Relaxed surfaces of Te2PtNi (R3m)

Miller indices refer to the conventional cell with roughly a = 3.9 Å, c = 19.7 Å. A slab's termination, or an adsorbate's site, needn't be the most stable one. Unless it was free, the lattice is the bulk crystal's, which may come from another functional.

A (0001) slab (2 Ni, 2 Pt and 4 Te atoms), relaxed in r2SCAN+rVV10 with the first 4 atoms held:
8
Lattice="3.8786 0 0 -1.9393 3.359 0 0 0 24.5262" pbc="T T F"
Ni 1.939 1.12 9.768
Te 0 0 10.84
Te 0 2.239 13.686
Pt 1.939 1.12 15.025
Te 0 0 7.134
Pt 0 2.239 8.493
Ni 0 0 16.324
Te 0 2.239 17.398
